Relaxed structures from a DFT study of Ru(dmbd) adsorbed on Ru(0001)

They can include metastable forms and reference structures, such as a clean host or a free molecule. Learned potentials proposed many of the starting structures, and made any amorphous part.

A slab (C6H10Ru65), relaxed in rev-vdW-DF2 with the first 32 atoms held:
81
Lattice="10.8425 0 0 -5.4212 9.3898 0 0 0 25" pbc="T T F"
Ru 0 1.565 6
Ru 2.711 1.565 6
Ru 5.421 1.565 6
Ru 8.132 1.565 6
Ru -1.355 3.912 6
Ru 1.355 3.912 6
Ru 4.066 3.912 6
Ru 6.777 3.912 6
Ru -2.711 6.26 6
Ru 0 6.26 6
Ru 2.711 6.26 6
Ru 5.421 6.26 6
Ru -4.066 8.607 6
Ru -1.355 8.607 6
Ru 1.355 8.607 6
Ru 4.066 8.607 6
Ru 1.355 0.783 8.138
Ru 4.066 0.783 8.138
Ru 6.777 0.783 8.138
Ru 9.487 0.783 8.138
Ru 0 3.13 8.138
Ru 2.711 3.13 8.138
Ru 5.421 3.13 8.138
Ru 8.132 3.13 8.138
Ru -1.355 5.477 8.138
Ru 1.355 5.477 8.138
Ru 4.066 5.477 8.138
Ru 6.777 5.477 8.138
Ru -2.711 7.825 8.138
Ru 0 7.825 8.138
Ru 2.711 7.825 8.138
Ru 5.421 7.825 8.138
Ru 0.004 1.56 10.266
Ru 2.715 1.56 10.267
Ru 5.425 1.561 10.262
Ru 8.139 1.559 10.283
Ru -1.357 3.911 10.268
Ru 1.361 3.91 10.266
Ru 4.072 3.911 10.264
Ru 6.785 3.902 10.252
Ru -2.704 6.257 10.284
Ru 0.009 6.266 10.262
Ru 2.714 6.254 10.265
Ru 5.421 6.262 10.251
Ru -4.062 8.601 10.265
Ru -1.341 8.604 10.26
Ru 1.366 8.608 10.281
Ru 4.073 8.606 10.283
Ru 1.36 0.778 12.333
Ru 4.061 0.773 12.333
Ru 6.771 0.788 12.336
Ru 9.496 0.788 12.335
Ru -0.003 3.136 12.332
Ru 2.716 3.129 12.327
Ru 5.418 3.13 12.33
Ru 8.136 3.122 12.344
Ru 1.34 5.478 12.334
Ru 4.067 5.471 12.331
Ru 0.021 7.833 12.338
Ru 2.712 7.815 12.334
Ru 5.429 7.824 12.343
Ru -1.246 5.418 12.371
Ru 6.658 5.408 12.375
Ru -2.702 7.959 12.374
Ru -2.884 6.166 14.176
H -3.766 8.554 15.619
H -1.398 4.161 15.685
H 5.891 3.89 15.757
C -1.858 5.141 15.812
H 4.892 5.734 15.753
C -3.203 7.633 15.771
H 5.039 7.495 15.936
H 7.434 3.048 16.01
C 7.599 5.191 16.148
H -1.161 5.928 16.114
C 6.917 6.458 16.131
H -2.162 7.788 16.073
C 6.83 3.908 16.327
C 5.421 6.53 16.295
H 6.577 3.774 17.393
H 5.163 6.436 17.364

A slab (C6H10Ru65), relaxed in rev-vdW-DF2 with the first 32 atoms held:
81
Lattice="10.8425 0 0 -5.4212 9.3898 0 0 0 25" pbc="T T F"
Ru 0 1.565 6
Ru 2.711 1.565 6
Ru 5.421 1.565 6
Ru 8.132 1.565 6
Ru -1.355 3.912 6
Ru 1.355 3.912 6
Ru 4.066 3.912 6
Ru 6.777 3.912 6
Ru -2.711 6.26 6
Ru 0 6.26 6
Ru 2.711 6.26 6
Ru 5.421 6.26 6
Ru -4.066 8.607 6
Ru -1.355 8.607 6
Ru 1.355 8.607 6
Ru 4.066 8.607 6
Ru 1.355 0.783 8.138
Ru 4.066 0.783 8.138
Ru 6.777 0.783 8.138
Ru 9.487 0.783 8.138
Ru 0 3.13 8.138
Ru 2.711 3.13 8.138
Ru 5.421 3.13 8.138
Ru 8.132 3.13 8.138
Ru -1.355 5.477 8.138
Ru 1.355 5.477 8.138
Ru 4.066 5.477 8.138
Ru 6.777 5.477 8.138
Ru -2.711 7.825 8.138
Ru 0 7.825 8.138
Ru 2.711 7.825 8.138
Ru 5.421 7.825 8.138
Ru 0.007 1.562 10.284
Ru 2.72 1.571 10.262
Ru 5.425 1.559 10.265
Ru 8.133 1.567 10.252
Ru -1.351 3.906 10.265
Ru 1.37 3.909 10.261
Ru 4.077 3.913 10.281
Ru 6.784 3.911 10.283
Ru -2.707 6.256 10.266
Ru 0.005 6.255 10.267
Ru 2.714 6.256 10.262
Ru 5.429 6.254 10.283
Ru -4.067 8.606 10.268
Ru -1.349 8.604 10.266
Ru 1.362 8.606 10.264
Ru 4.074 8.597 10.251
Ru 4.051 0.783 12.334
Ru 6.778 0.777 12.332
Ru 2.732 3.139 12.338
Ru 5.423 3.12 12.334
Ru 8.14 3.129 12.344
Ru -1.35 5.473 12.333
Ru 1.351 5.468 12.333
Ru 4.061 5.483 12.335
Ru 6.786 5.482 12.335
Ru -2.714 7.831 12.332
Ru 0.005 7.824 12.327
Ru 2.707 7.825 12.33
Ru 5.426 7.817 12.343
Ru 1.466 0.724 12.37
Ru 9.37 0.711 12.376
Ru 0.007 3.265 12.374
Ru -0.171 1.474 14.175
H -1.132 3.81 15.643
H -3.993 8.915 15.652
C 0.926 0.483 15.789
H 7.657 0.893 15.782
C -0.526 2.915 15.785
H 3.316 8.484 15.774
H 7.725 2.658 15.98
H 4.901 7.714 15.999
C 10.389 0.47 16.148
H 1.592 1.303 16.077
C 9.65 1.706 16.144
H 0.508 3.116 16.08
C 8.155 1.708 16.325
C 4.262 8.543 16.33
H 7.913 1.593 17.396
H 4.031 8.392 17.399

A slab (C6H10Ru65), relaxed in rev-vdW-DF2 with the first 32 atoms held:
81
Lattice="10.8425 0 0 -5.4212 9.3898 0 0 0 25" pbc="T T F"
Ru 0 1.565 6
Ru 2.711 1.565 6
Ru 5.421 1.565 6
Ru 8.132 1.565 6
Ru -1.355 3.912 6
Ru 1.355 3.912 6
Ru 4.066 3.912 6
Ru 6.777 3.912 6
Ru -2.711 6.26 6
Ru 0 6.26 6
Ru 2.711 6.26 6
Ru 5.421 6.26 6
Ru -4.066 8.607 6
Ru -1.355 8.607 6
Ru 1.355 8.607 6
Ru 4.066 8.607 6
Ru 1.355 0.783 8.138
Ru 4.066 0.783 8.138
Ru 6.777 0.783 8.138
Ru 9.487 0.783 8.138
Ru 0 3.13 8.138
Ru 2.711 3.13 8.138
Ru 5.421 3.13 8.138
Ru 8.132 3.13 8.138
Ru -1.355 5.477 8.138
Ru 1.355 5.477 8.138
Ru 4.066 5.477 8.138
Ru 6.777 5.477 8.138
Ru -2.711 7.825 8.138
Ru 0 7.825 8.138
Ru 2.711 7.825 8.138
Ru 5.421 7.825 8.138
Ru 0.011 1.559 10.258
Ru 2.727 1.568 10.277
Ru 5.423 1.557 10.28
Ru 8.142 1.555 10.276
Ru -1.353 3.909 10.267
Ru 1.366 3.909 10.264
Ru 4.071 3.91 10.279
Ru 6.785 3.9 10.26
Ru 2.719 6.247 10.257
Ru -2.697 6.258 10.272
Ru 0.006 6.251 10.274
Ru 5.423 6.263 10.267
Ru -4.053 8.61 10.256
Ru -1.356 8.602 10.267
Ru 1.357 8.615 10.255
Ru 4.077 8.597 10.275
Ru 1.376 0.795 12.332
Ru 4.064 0.758 12.332
Ru 6.785 0.788 12.344
Ru -0.008 3.119 12.329
Ru 2.679 3.11 12.331
Ru 5.434 3.106 12.349
Ru 8.161 3.106 12.328
Ru -1.345 5.474 12.329
Ru 1.333 5.465 12.333
Ru 6.802 5.469 12.34
Ru -2.737 7.833 12.327
Ru 0 7.821 12.331
Ru 9.505 0.898 12.386
Ru 2.561 7.755 12.366
Ru 5.529 7.808 12.355
Ru 4.09 5.468 12.459
C 5.375 4.724 14.116
Ru 3.876 8.44 14.107
H 6.406 5.132 14.339
H 5.376 3.622 14.381
C 4.279 5.471 14.727
H 3.077 3.665 14.869
H 6.743 7.01 15.094
H 2.171 5.149 15.224
C 3.151 4.663 15.338
C 4.573 6.781 15.387
C 5.983 7.034 15.889
H 2.489 7.157 16.014
C 3.515 7.53 15.996
H 3.334 4.521 16.421
H 6.05 8.021 16.367
H 6.253 6.271 16.644
H 3.769 8.212 16.815

A slab (C6H10Ru65), relaxed in rev-vdW-DF2 with the first 32 atoms held:
81
Lattice="10.8425 0 0 -5.4212 9.3898 0 0 0 25" pbc="T T F"
Ru 0 1.565 6
Ru 2.711 1.565 6
Ru 5.421 1.565 6
Ru 8.132 1.565 6
Ru -1.355 3.912 6
Ru 1.355 3.912 6
Ru 4.066 3.912 6
Ru 6.777 3.912 6
Ru -2.711 6.26 6
Ru 0 6.26 6
Ru 2.711 6.26 6
Ru 5.421 6.26 6
Ru -4.066 8.607 6
Ru -1.355 8.607 6
Ru 1.355 8.607 6
Ru 4.066 8.607 6
Ru 1.355 0.783 8.138
Ru 4.066 0.783 8.138
Ru 6.777 0.783 8.138
Ru 9.487 0.783 8.138
Ru 0 3.13 8.138
Ru 2.711 3.13 8.138
Ru 5.421 3.13 8.138
Ru 8.132 3.13 8.138
Ru -1.355 5.477 8.138
Ru 1.355 5.477 8.138
Ru 4.066 5.477 8.138
Ru 6.777 5.477 8.138
Ru -2.711 7.825 8.138
Ru 0 7.825 8.138
Ru 2.711 7.825 8.138
Ru 5.421 7.825 8.138
Ru 0.007 1.564 10.264
Ru 2.718 1.553 10.252
Ru 5.423 1.567 10.271
Ru 8.137 1.563 10.267
Ru -1.352 3.909 10.268
Ru 1.36 3.91 10.261
Ru 4.072 3.909 10.275
Ru 6.781 3.914 10.269
Ru -2.699 6.259 10.279
Ru 0.008 6.255 10.284
Ru 2.718 6.257 10.264
Ru 5.436 6.261 10.256
Ru -4.062 8.604 10.263
Ru -1.346 8.599 10.28
Ru 1.359 8.606 10.265
Ru 4.072 8.604 10.266
Ru 1.353 0.779 12.333
Ru 4.066 0.759 12.334
Ru 6.771 0.791 12.331
Ru 9.49 0.783 12.328
Ru -0.005 3.124 12.333
Ru 8.113 3.131 12.336
Ru -1.354 5.465 12.336
Ru 6.798 5.489 12.336
Ru -2.715 7.831 12.335
Ru 0.011 7.827 12.334
Ru 2.716 7.833 12.331
Ru 5.416 7.816 12.333
Ru 2.6 3.047 12.377
Ru 5.513 3.087 12.374
Ru 1.371 5.477 12.352
Ru 4.075 5.612 12.358
Ru 3.795 3.962 14.188
H 4.183 1.671 15.519
H 5.917 2.301 15.515
H 1.672 5.579 15.479
C 4.854 2.526 15.621
C 2.721 5.328 15.652
H 3.393 6.184 15.719
H 1.051 3.253 15.912
H 6.407 4.643 16.035
C 3.035 4.06 16.2
C 4.46 3.72 16.254
H 2.258 2.025 16.364
C 1.948 3.066 16.52
C 5.516 4.711 16.676
H 5.16 5.748 16.672
H 1.669 3.174 17.583
H 5.826 4.472 17.708

A slab (C6H10Ru65), relaxed in rev-vdW-DF2 with the first 32 atoms held:
81
Lattice="10.8425 0 0 -5.4212 9.3898 0 0 0 25" pbc="T T F"
Ru 0 1.565 6
Ru 2.711 1.565 6
Ru 5.421 1.565 6
Ru 8.132 1.565 6
Ru -1.355 3.912 6
Ru 1.355 3.912 6
Ru 4.066 3.912 6
Ru 6.777 3.912 6
Ru -2.711 6.26 6
Ru 0 6.26 6
Ru 2.711 6.26 6
Ru 5.421 6.26 6
Ru -4.066 8.607 6
Ru -1.355 8.607 6
Ru 1.355 8.607 6
Ru 4.066 8.607 6
Ru 1.355 0.783 8.138
Ru 4.066 0.783 8.138
Ru 6.777 0.783 8.138
Ru 9.487 0.783 8.138
Ru 0 3.13 8.138
Ru 2.711 3.13 8.138
Ru 5.421 3.13 8.138
Ru 8.132 3.13 8.138
Ru -1.355 5.477 8.138
Ru 1.355 5.477 8.138
Ru 4.066 5.477 8.138
Ru 6.777 5.477 8.138
Ru -2.711 7.825 8.138
Ru 0 7.825 8.138
Ru 2.711 7.825 8.138
Ru 5.421 7.825 8.138
Ru 0.007 1.552 10.25
Ru 2.711 1.568 10.272
Ru 5.426 1.563 10.267
Ru 8.138 1.563 10.264
Ru -1.351 3.91 10.26
Ru 1.361 3.908 10.275
Ru 4.069 3.914 10.27
Ru 6.779 3.909 10.268
Ru -2.702 6.255 10.285
Ru 0.007 6.257 10.265
Ru 2.725 6.261 10.256
Ru 5.433 6.259 10.279
Ru -4.057 8.598 10.28
Ru -1.352 8.606 10.266
Ru 1.361 8.605 10.266
Ru 4.069 8.604 10.263
Ru 1.355 0.759 12.333
Ru 4.059 0.792 12.332
Ru 6.779 0.784 12.328
Ru 9.485 0.779 12.333
Ru 5.401 3.131 12.336
Ru 8.126 3.124 12.332
Ru 4.088 5.489 12.336
Ru 6.776 5.465 12.336
Ru -2.7 7.827 12.335
Ru 0.004 7.835 12.331
Ru 2.706 7.816 12.333
Ru 5.417 7.831 12.335
Ru -0.113 3.046 12.375
Ru 2.801 3.089 12.378
Ru -1.338 5.478 12.354
Ru 1.364 5.614 12.357
Ru 1.064 3.975 14.186
H -1.204 5.474 15.407
H 1.493 1.681 15.51
H 3.19 2.398 15.584
C 2.115 2.568 15.645
C -0.152 5.268 15.618
H 0.478 6.153 15.722
H -1.733 3.115 15.781
H 3.526 4.781 16.123
C 0.198 4.008 16.161
H -0.489 1.938 16.263
C 1.634 3.735 16.274
C -0.853 2.961 16.423
C 2.622 4.771 16.749
H 2.203 5.784 16.775
H -1.178 3.038 17.475
H 2.929 4.514 17.777
